Relaxed structures: InAs0.375P0.625/Zn0.125Cd0.6875Mg0.1875Se on GaSb(110)

Each layer is strained to the substrate's lattice, and an alloy is one quasirandom cell.

Bulk Zn0.125Cd0.6875Mg0.1875Se, strained in its (110) plane (11 Cd, 3 Mg, 16 Se and 2 Zn atoms), relaxed in r2SCAN+rVV10:
32
Lattice="8.6394 0 0 0 12.218 0 0 0 8.3942" pbc="T T T"
Cd 0.009 0.02 1.099
Cd 4.313 0.022 1.095
Se 6.476 4.517 1.096
Cd 0.015 6.055 1.086
Cd 4.314 6.056 1.086
Se 2.162 10.703 1.05
Se 6.48 10.697 1.104
Se 2.174 4.471 1.168
Se 0.075 1.695 3.161
Zn 2.185 3.019 3.187
Mg 6.461 3 3.166
Se 4.379 7.654 3.201
Se 8.586 7.723 3.162
Cd 2.188 9.146 3.179
Mg 6.451 9.189 3.177
Se 4.249 1.587 3.257
Se 2.216 4.549 5.137
Zn 4.299 0.036 5.207
Se 6.424 4.591 5.177
Cd 0.01 6.041 5.214
Mg 4.318 6.073 5.215
Se 2.273 10.819 5.237
Se 6.351 10.812 5.184
Cd -0.001 12.213 5.204
Se 4.32 1.435 7.24
Se 8.635 1.545 7.34
Cd 2.19 3.023 7.321
Cd 6.446 3.024 7.305
Se 4.32 7.572 7.301
Se 8.637 7.639 7.335
Cd 2.186 9.153 7.306
Cd 6.45 9.188 7.309

A superlattice of the two layers (12 As, 22 Cd, 32 In, 6 Mg, 20 P, 32 Se and 4 Zn atoms), relaxed in r2SCAN:
128
Lattice="8.6394 0 0 0 12.218 0 0 0 33.3777" pbc="T T T"
As 2.159 4.671 0.966
P 6.474 4.689 1.017
P 2.157 10.718 1.034
P 6.477 10.71 1.034
In 4.356 6.124 1.142
In 8.596 6.129 1.123
In 4.32 12.107 1.075
In 8.635 12.11 1.106
As 4.335 1.6 3.076
As 8.624 1.596 3.107
In 2.157 3.116 3.076
In 6.482 3.16 3.055
P 8.627 7.746 3.114
P 4.332 7.753 3.117
In 2.158 9.184 3.074
In 6.481 9.227 3.118
In 4.373 0.036 5.215
In 8.591 0.032 5.236
As 2.162 4.677 5.204
As 6.481 4.681 5.21
In 0.002 6.23 5.203
In 4.322 6.231 5.203
P 6.481 10.745 5.207
As 2.162 10.754 5.202
P 4.339 1.578 7.273
P 8.628 1.581 7.282
In 2.165 3.021 7.27
In 6.482 3.066 7.307
P 4.337 7.74 7.279
P 8.63 7.741 7.278
In 2.164 9.165 7.304
In 6.482 9.209 7.27
As 2.166 4.679 9.334
P 6.484 4.681 9.315
In 4.373 6.184 9.327
In 8.597 6.185 9.326
P 2.165 10.747 9.32
P 6.485 10.748 9.328
In 0.005 12.2 9.295
In 4.326 12.201 9.294
As 4.343 1.571 11.404
As 8.629 1.575 11.397
In 2.168 3.093 11.438
In 6.485 3.143 11.363
P 4.34 7.741 11.382
P 8.631 7.742 11.382
In 2.167 9.181 11.355
In 6.485 9.227 11.407
In 4.377 0.021 13.548
In 8.596 0.02 13.531
As 2.169 4.7 13.537
As 6.486 4.705 13.489
In 0.008 6.246 13.478
In 4.327 6.249 13.479
As 2.167 10.748 13.487
P 6.487 10.731 13.513
P 8.636 1.58 15.549
In 2.168 2.966 15.529
In 6.487 2.987 15.488
In 2.165 9.077 15.511
In 6.489 9.11 15.503
P 4.339 1.576 15.576
P 0.002 7.688 15.584
P 4.332 7.696 15.582
Cd 4.318 6.082 17.546
Cd 0.008 0.056 17.57
Cd 4.323 0.062 17.612
Cd 0.018 6.083 17.562
Se 2.167 10.668 17.642
Se 6.483 4.473 17.696
Se 6.484 10.652 17.688
Se 2.174 4.431 17.772
Se 0.067 1.625 19.74
Se 8.584 7.658 19.739
Zn 2.183 2.944 19.786
Mg 6.459 2.936 19.773
Se 4.383 7.568 19.779
Cd 2.196 9.069 19.77
Mg 6.446 9.11 19.759
Se 4.253 1.52 19.865
Se 2.21 4.488 21.717
Se 6.422 4.531 21.767
Cd 0.006 5.988 21.794
Mg 4.313 5.998 21.796
Se 6.345 10.743 21.752
Se 2.271 10.754 21.818
Cd 8.632 12.146 21.782
Zn 4.297 12.191 21.807
Se 4.319 1.372 23.836
Se 8.629 1.475 23.923
Cd 2.183 2.956 23.895
Cd 6.444 2.965 23.899
Se 4.314 7.502 23.878
Se 8.633 7.58 23.92
Cd 2.185 9.092 23.891
Cd 6.442 9.123 23.879
Se 2.157 10.638 26.036
Se 2.167 4.419 26.123
Se 6.471 4.458 26.086
Cd 0.007 6.004 26.07
Cd 4.311 6.003 26.07
Se 6.475 10.621 26.077
Cd 0 12.173 26.082
Cd 4.313 12.172 26.083
Se 0.061 1.642 28.138
Zn 2.172 2.967 28.131
Mg 6.445 9.117 28.147
Se 4.243 1.54 28.23
Mg 6.452 2.949 28.158
Se 4.376 7.584 28.201
Se 8.58 7.661 28.157
Cd 2.186 9.084 28.17
Se 2.208 4.479 30.078
Se 6.344 10.757 30.131
Se 6.415 4.507 30.181
Mg 4.312 5.987 30.202
Cd 8.637 5.964 30.199
Se 2.268 10.767 30.22
Zn 4.298 12.196 30.165
Cd 8.629 12.158 30.174
Se 4.334 1.379 32.225
Se 8.616 1.479 32.348
Cd 2.188 3.012 32.314
Se 4.321 7.559 32.263
Se 8.623 7.635 32.291
Cd 6.438 9.236 32.347
Cd 6.44 3.075 32.433
Cd 2.185 9.199 32.39
